Relaxed structures from a DFT study of NH3 adsorbed on GaN(0001), with OH on three in four of the top Ga atoms and H2O on the rest

They can include metastable forms and reference structures, such as a clean host or a free molecule. Learned potentials proposed many of the starting structures, and made any amorphous part.

A slab (Ga48H27N49O12), relaxed in r2SCAN+rVV10 with the first 57 atoms held:
136
Lattice="11.0056 0 0 -5.5028 9.5311 0 0 0 29" pbc="T T F"
H 1.828 0.011 5
H -0.904 1.588 5.001
H 1.827 3.166 5.001
H 7.331 3.188 5
H 4.599 4.765 5.001
H 7.33 6.343 5
H 1.828 6.365 5.001
H -0.904 7.942 5.001
H 1.827 9.52 5.001
N 7.339 0.003 6.021
N 4.586 1.588 5.954
N 10.085 1.588 6.021
N 1.836 3.18 6.021
N 7.339 3.174 6.02
N -0.917 4.766 5.954
N 4.582 4.765 6.021
N -3.667 6.357 6.02
N 1.836 6.351 6.021
N -0.921 7.942 6.021
N 4.586 7.942 5.954
N -3.667 9.528 6.02
Ga 3.708 0.068 6.604
Ga 0.917 1.588 6.64
Ga 6.341 1.589 6.604
Ga 3.708 3.109 6.604
Ga -1.795 3.245 6.604
Ga 0.839 4.766 6.604
Ga 6.42 4.765 6.64
Ga -1.795 6.286 6.604
Ga 3.708 6.422 6.604
Ga 0.917 7.942 6.64
Ga 6.342 7.943 6.604
Ga 3.708 9.463 6.603
N 3.668 0 8.56
N 9.171 0 8.56
N 0.917 1.589 8.56
N 6.42 1.589 8.56
N -1.834 3.177 8.56
N 3.668 3.177 8.56
N 0.917 4.766 8.56
N 6.42 4.766 8.56
N -1.834 6.354 8.56
N 3.668 6.354 8.56
N -4.586 7.943 8.56
N 0.917 7.943 8.56
Ga 1.834 0 9.198
Ga 7.337 0 9.198
Ga -0.917 1.589 9.198
Ga 4.586 1.589 9.198
Ga 1.834 3.177 9.198
Ga 7.337 3.177 9.198
Ga -0.917 4.766 9.198
Ga 4.586 4.766 9.198
Ga -3.668 6.354 9.198
Ga 1.834 6.354 9.198
Ga -0.917 7.943 9.198
Ga 4.586 7.943 9.198
N 7.332 0.002 11.145
N -0.911 1.597 11.131
N 1.839 3.172 11.146
N 7.332 3.163 11.139
N -0.914 4.771 11.138
N 4.588 4.775 11.148
N -3.663 6.346 11.13
N 1.832 6.354 11.15
N -0.912 7.95 11.135
N 4.576 7.941 11.148
N -3.674 9.524 11.131
N 4.587 1.594 11.152
Ga 3.662 0.001 11.783
Ga 9.17 0.016 11.776
Ga 0.918 1.577 11.779
Ga 6.415 1.582 11.822
Ga -1.836 3.185 11.779
Ga 3.678 3.185 11.793
Ga 0.914 4.761 11.788
Ga 6.432 4.757 11.784
Ga -1.829 6.363 11.783
Ga 3.661 6.355 11.808
Ga 0.915 7.945 11.8
Ga 6.42 7.929 11.769
N 3.644 0.004 13.714
N 9.183 0.035 13.713
N 0.928 1.569 13.716
N -1.833 3.193 13.706
N 0.917 4.746 13.743
N 6.448 4.748 13.705
N -1.823 6.371 13.719
N 0.913 7.943 13.735
N 6.414 7.912 13.703
N 6.405 1.569 13.796
N 3.679 3.204 13.756
N 3.656 6.361 13.791
Ga 1.835 3.159 14.296
Ga 4.592 7.968 14.292
Ga -0.903 1.625 14.362
Ga 4.555 1.581 14.384
Ga 7.357 3.171 14.399
Ga -0.937 4.774 14.36
Ga 4.637 4.773 14.374
Ga -3.653 6.343 14.358
Ga 1.807 6.354 14.396
Ga -0.928 7.964 14.373
Ga -3.683 9.503 14.371
Ga 1.856 9.512 14.399
O 4.149 1.605 16.207
O -0.692 1.859 16.175
O 1.953 2.82 16.227
O 7.676 3.096 16.202
O 4.955 4.758 16.199
O -0.908 5.049 16.196
O 1.567 6.277 16.236
O 7.244 6.333 16.198
O 4.622 8.238 16.212
O -1.019 8.259 16.185
O 2.222 9.258 16.197
O -4 9.381 16.195
H 2.826 2.216 16.334
H 5.769 5.294 16.358
H 0.711 5.812 16.372
H 3.762 8.744 16.398
H 5.455 8.789 16.394
H 4.169 0.685 16.527
H 9.438 2.071 16.541
H 1.145 2.306 16.47
H -3.029 5.789 16.525
H -3.48 8.632 16.526
H -1.052 4.205 16.643
H 1.583 8.638 16.575
H 6.866 2.926 16.696
H -0.962 7.437 16.684
H 4.002 4.91 17.264
H 2.456 5.624 17.335
N 3.145 5.077 17.949
H 2.732 4.187 18.203
H 3.413 5.598 18.774

A slab (Ga48H27N49O12), relaxed in r2SCAN+rVV10 with the first 57 atoms held:
136
Lattice="11.0056 0 0 -5.5028 9.5311 0 0 0 29" pbc="T T F"
H 1.828 0.011 5
H -0.904 1.588 5.001
H 1.827 3.166 5.001
H 7.331 3.188 5
H 4.599 4.765 5.001
H 7.33 6.343 5
H 1.828 6.365 5.001
H -0.904 7.942 5.001
H 1.827 9.52 5.001
N 7.339 0.003 6.021
N 4.586 1.588 5.954
N 10.085 1.588 6.021
N 1.836 3.18 6.021
N 7.339 3.174 6.02
N -0.917 4.766 5.954
N 4.582 4.765 6.021
N -3.667 6.357 6.02
N 1.836 6.351 6.021
N -0.921 7.942 6.021
N 4.586 7.942 5.954
N -3.667 9.528 6.02
Ga 3.708 0.068 6.604
Ga 0.917 1.588 6.64
Ga 6.341 1.589 6.604
Ga 3.708 3.109 6.604
Ga -1.795 3.245 6.604
Ga 0.839 4.766 6.604
Ga 6.42 4.765 6.64
Ga -1.795 6.286 6.604
Ga 3.708 6.422 6.604
Ga 0.917 7.942 6.64
Ga 6.342 7.943 6.604
Ga 3.708 9.463 6.603
N 3.668 0 8.56
N 9.171 0 8.56
N 0.917 1.589 8.56
N 6.42 1.589 8.56
N -1.834 3.177 8.56
N 3.668 3.177 8.56
N 0.917 4.766 8.56
N 6.42 4.766 8.56
N -1.834 6.354 8.56
N 3.668 6.354 8.56
N -4.586 7.943 8.56
N 0.917 7.943 8.56
Ga 1.834 0 9.198
Ga 7.337 0 9.198
Ga -0.917 1.589 9.198
Ga 4.586 1.589 9.198
Ga 1.834 3.177 9.198
Ga 7.337 3.177 9.198
Ga -0.917 4.766 9.198
Ga 4.586 4.766 9.198
Ga -3.668 6.354 9.198
Ga 1.834 6.354 9.198
Ga -0.917 7.943 9.198
Ga 4.586 7.943 9.198
N -0.912 1.598 11.13
N 1.837 3.172 11.143
N 7.336 3.162 11.146
N -0.915 4.776 11.137
N 4.584 4.769 11.143
N 7.336 6.339 11.13
N 1.828 6.359 11.142
N -0.914 7.941 11.143
N 4.583 7.956 11.136
N -3.665 9.525 11.128
N 7.324 0.001 11.156
N 4.596 1.593 11.16
Ga 9.165 0.021 11.774
Ga 0.919 1.574 11.774
Ga 6.423 1.588 11.847
Ga -1.829 3.19 11.785
Ga 3.672 3.177 11.79
Ga 0.914 4.765 11.784
Ga 6.426 4.75 11.784
Ga -1.84 6.355 11.798
Ga 3.664 6.369 11.764
Ga -4.579 7.931 11.763
Ga 0.911 7.941 11.816
Ga -1.834 9.529 11.787
N 9.174 0.041 13.711
N 0.932 1.563 13.704
N -1.817 3.202 13.708
N 6.415 4.733 13.714
N 0.925 4.755 13.73
N -1.861 6.354 13.738
N 3.673 6.389 13.711
N 6.422 7.92 13.693
N -1.843 9.529 13.716
N 6.421 1.582 13.845
N 3.669 3.196 13.763
N 0.908 7.925 13.768
Ga 1.819 3.161 14.303
Ga 4.596 4.793 14.284
Ga 4.598 7.983 14.265
Ga -0.9 1.627 14.354
Ga 4.554 1.576 14.408
Ga 7.38 3.189 14.434
Ga -0.915 4.781 14.397
Ga 1.843 6.338 14.38
Ga 7.312 6.337 14.38
Ga -0.947 7.939 14.39
Ga -3.668 9.505 14.362
Ga 1.853 9.499 14.422
O 4.116 1.561 16.21
O -0.643 1.809 16.171
O 1.805 2.868 16.222
O 7.786 3.496 16.193
O -0.664 5.076 16.191
O 4.588 5.087 16.203
O 2.136 6.173 16.198
O 6.952 6.202 16.195
O -1.108 8.158 16.204
O 4.704 8.235 16.183
O -3.968 9.346 16.186
O 2.201 9.265 16.23
H 2.587 2.263 16.418
H 0.929 2.406 16.421
H 3.733 5.563 16.427
H 5.417 5.653 16.384
H 5.588 8.732 16.362
H 3.903 8.773 16.432
H 4.136 0.636 16.509
H 9.613 2.308 16.531
H 7.341 5.341 16.456
H 1.732 8.479 16.547
H 1.394 5.688 16.594
H -1.018 7.295 16.634
H -3.324 8.719 16.55
H -1.376 4.641 16.678
H 7.272 2.985 16.898
H 6.889 1.077 17.717
H 5.523 1.978 17.695
N 6.501 1.982 17.975
H 6.561 2.095 18.979

A slab (Ga48H27N49O12), relaxed in r2SCAN+rVV10 with the first 57 atoms held:
136
Lattice="11.0056 0 0 -5.5028 9.5311 0 0 0 29" pbc="T T F"
H 1.828 0.011 5
H -0.904 1.588 5.001
H 1.827 3.166 5.001
H 7.331 3.188 5
H 4.599 4.765 5.001
H 7.33 6.343 5
H 1.828 6.365 5.001
H -0.904 7.942 5.001
H 1.827 9.52 5.001
N 7.339 0.003 6.021
N 4.586 1.588 5.954
N 10.085 1.588 6.021
N 1.836 3.18 6.021
N 7.339 3.174 6.02
N -0.917 4.766 5.954
N 4.582 4.765 6.021
N -3.667 6.357 6.02
N 1.836 6.351 6.021
N -0.921 7.942 6.021
N 4.586 7.942 5.954
N -3.667 9.528 6.02
Ga 3.708 0.068 6.604
Ga 0.917 1.588 6.64
Ga 6.341 1.589 6.604
Ga 3.708 3.109 6.604
Ga -1.795 3.245 6.604
Ga 0.839 4.766 6.604
Ga 6.42 4.765 6.64
Ga -1.795 6.286 6.604
Ga 3.708 6.422 6.604
Ga 0.917 7.942 6.64
Ga 6.342 7.943 6.604
Ga 3.708 9.463 6.603
N 3.668 0 8.56
N 9.171 0 8.56
N 0.917 1.589 8.56
N 6.42 1.589 8.56
N -1.834 3.177 8.56
N 3.668 3.177 8.56
N 0.917 4.766 8.56
N 6.42 4.766 8.56
N -1.834 6.354 8.56
N 3.668 6.354 8.56
N -4.586 7.943 8.56
N 0.917 7.943 8.56
Ga 1.834 0 9.198
Ga 7.337 0 9.198
Ga -0.917 1.589 9.198
Ga 4.586 1.589 9.198
Ga 1.834 3.177 9.198
Ga 7.337 3.177 9.198
Ga -0.917 4.766 9.198
Ga 4.586 4.766 9.198
Ga -3.668 6.354 9.198
Ga 1.834 6.354 9.198
Ga -0.917 7.943 9.198
Ga 4.586 7.943 9.198
N 7.334 0.002 11.14
N -0.914 1.603 11.133
N 4.584 1.587 11.142
N 1.837 3.171 11.139
N -0.914 4.771 11.139
N 7.338 6.334 11.147
N 1.831 6.351 11.14
N -0.912 7.948 11.135
N 4.583 7.95 11.14
N -3.673 9.521 11.133
N 7.326 3.177 11.152
N 4.596 4.773 11.151
Ga 9.171 0.019 11.771
Ga 0.919 1.577 11.777
Ga 6.411 1.583 11.805
Ga -1.84 3.19 11.785
Ga 3.676 3.18 11.78
Ga 0.917 4.759 11.786
Ga 6.421 4.758 11.838
Ga -1.827 6.362 11.787
Ga 3.664 6.361 11.784
Ga 0.919 7.941 11.791
Ga 6.422 7.927 11.775
Ga -1.84 9.529 11.787
N 9.182 0.043 13.709
N 0.927 1.568 13.713
N -1.843 3.205 13.72
N 3.676 3.189 13.72
N 0.925 4.744 13.74
N -1.815 6.373 13.721
N 3.66 6.385 13.73
N 0.925 7.937 13.724
N 6.415 7.909 13.714
N -1.856 9.527 13.722
N 6.398 1.567 13.761
N 6.418 4.748 13.819
Ga 1.847 3.156 14.298
Ga 4.585 7.971 14.278
Ga -0.9 1.632 14.356
Ga 4.555 1.585 14.379
Ga 7.345 3.139 14.412
Ga -0.919 4.782 14.363
Ga 4.559 4.787 14.396
Ga -3.642 6.356 14.392
Ga 1.826 6.353 14.382
Ga -0.91 7.964 14.376
Ga -3.68 9.506 14.369
Ga 1.847 9.512 14.363
O 4.212 1.637 16.2
O -0.658 1.881 16.168
O 1.94 2.838 16.217
O 7.53 2.852 16.243
O 4.279 4.858 16.204
O -0.896 5.073 16.197
O 1.906 6.273 16.214
O -3.422 6.466 16.229
O -0.83 8.285 16.187
O 4.661 8.29 16.196
O -3.991 9.364 16.198
O 2.146 9.501 16.196
H 7.318 1.916 16.422
H 2.819 2.312 16.375
H 3.454 5.356 16.397
H -2.537 6.088 16.396
H 3.854 8.812 16.438
H 5.528 8.826 16.352
H 4.252 0.726 16.538
H 1.161 2.293 16.476
H 1.127 5.787 16.524
H -3.491 8.589 16.509
H 9.49 2.119 16.552
H 1.483 8.931 16.611
H -0.852 4.226 16.657
H -0.66 7.479 16.686
H 5.326 4.72 17.3
H 6.777 3.851 17.399
H 6.787 5.513 17.444
N 6.277 4.678 17.803
H 6.207 4.647 18.81

A slab (Ga48H24N48O12), relaxed in r2SCAN+rVV10 with the first 57 atoms held:
132
Lattice="11.0056 0 0 -5.5028 9.5311 0 0 0 29" pbc="T T F"
H 1.828 0.011 5
H -0.904 1.588 5.001
H 1.827 3.166 5.001
H 7.331 3.188 5
H 4.599 4.765 5.001
H 7.33 6.343 5
H 1.828 6.365 5.001
H -0.904 7.942 5.001
H 1.827 9.52 5.001
N 7.339 0.003 6.021
N 4.586 1.588 5.954
N 10.085 1.588 6.021
N 1.836 3.18 6.021
N 7.339 3.174 6.02
N -0.917 4.766 5.954
N 4.582 4.765 6.021
N -3.667 6.357 6.02
N 1.836 6.351 6.021
N -0.921 7.942 6.021
N 4.586 7.942 5.954
N -3.667 9.528 6.02
Ga 3.708 0.068 6.604
Ga 0.917 1.588 6.64
Ga 6.341 1.589 6.604
Ga 3.708 3.109 6.604
Ga -1.795 3.245 6.604
Ga 0.839 4.766 6.604
Ga 6.42 4.765 6.64
Ga -1.795 6.286 6.604
Ga 3.708 6.422 6.604
Ga 0.917 7.942 6.64
Ga 6.342 7.943 6.604
Ga 3.708 9.463 6.603
N 3.668 0 8.56
N 9.171 0 8.56
N 0.917 1.589 8.56
N 6.42 1.589 8.56
N -1.834 3.177 8.56
N 3.668 3.177 8.56
N 0.917 4.766 8.56
N 6.42 4.766 8.56
N -1.834 6.354 8.56
N 3.668 6.354 8.56
N -4.586 7.943 8.56
N 0.917 7.943 8.56
Ga 1.834 0 9.198
Ga 7.337 0 9.198
Ga -0.917 1.589 9.198
Ga 4.586 1.589 9.198
Ga 1.834 3.177 9.198
Ga 7.337 3.177 9.198
Ga -0.917 4.766 9.198
Ga 4.586 4.766 9.198
Ga -3.668 6.354 9.198
Ga 1.834 6.354 9.198
Ga -0.917 7.943 9.198
Ga 4.586 7.943 9.198
N -0.913 1.602 11.133
N 1.837 3.172 11.143
N 7.336 3.163 11.143
N -0.916 4.774 11.142
N 4.586 4.77 11.141
N 7.34 6.341 11.133
N 1.828 6.356 11.142
N -0.913 7.942 11.145
N 4.586 7.955 11.136
N -3.667 9.526 11.132
N 1.825 9.527 11.149
N 4.589 1.591 11.153
Ga 9.168 0.021 11.771
Ga 0.918 1.576 11.78
Ga 6.419 1.582 11.823
Ga -1.832 3.191 11.793
Ga 3.672 3.178 11.784
Ga 0.914 4.763 11.788
Ga 6.428 4.753 11.782
Ga -1.836 6.358 11.803
Ga 3.664 6.368 11.764
Ga -4.579 7.931 11.768
Ga 0.914 7.938 11.817
Ga -1.836 9.528 11.791
N 9.179 0.04 13.705
N 0.928 1.568 13.714
N -1.832 3.203 13.727
N 6.422 4.735 13.714
N 0.923 4.752 13.736
N -1.849 6.359 13.747
N 3.676 6.387 13.709
N 6.425 7.918 13.701
N -1.845 9.53 13.725
N 6.413 1.567 13.794
N 3.673 3.197 13.752
N 0.917 7.921 13.769
Ga 1.827 3.161 14.304
Ga 4.599 4.793 14.282
Ga 4.598 7.981 14.265
Ga -0.904 1.624 14.367
Ga 4.564 1.578 14.389
Ga 7.354 3.164 14.401
Ga -0.917 4.779 14.403
Ga 1.848 6.335 14.39
Ga 7.323 6.336 14.38
Ga -0.935 7.946 14.399
Ga -3.672 9.508 14.373
Ga 1.858 9.505 14.403
O 4.236 1.658 16.21
O -0.653 1.815 16.174
O 1.924 2.85 16.224
O 7.594 3.273 16.219
O -0.732 5.101 16.201
O 4.62 5.071 16.198
O 2.194 6.109 16.186
O 6.979 6.236 16.2
O -1.019 8.175 16.217
O 4.666 8.231 16.186
O -3.963 9.377 16.195
O 2.25 9.372 16.2
H 2.774 2.303 16.392
H 3.756 5.536 16.428
H 5.445 5.633 16.387
H 3.839 8.749 16.422
H 5.522 8.746 16.384
H 1.12 2.336 16.487
H 7.451 5.461 16.546
H 4.287 0.764 16.584
H 9.512 2.05 16.595
H 1.441 5.676 16.614
H -3.33 8.747 16.571
H 6.884 2.849 16.713
H -1.084 4.379 16.733
H -0.98 7.311 16.65
H 1.577 8.874 16.68
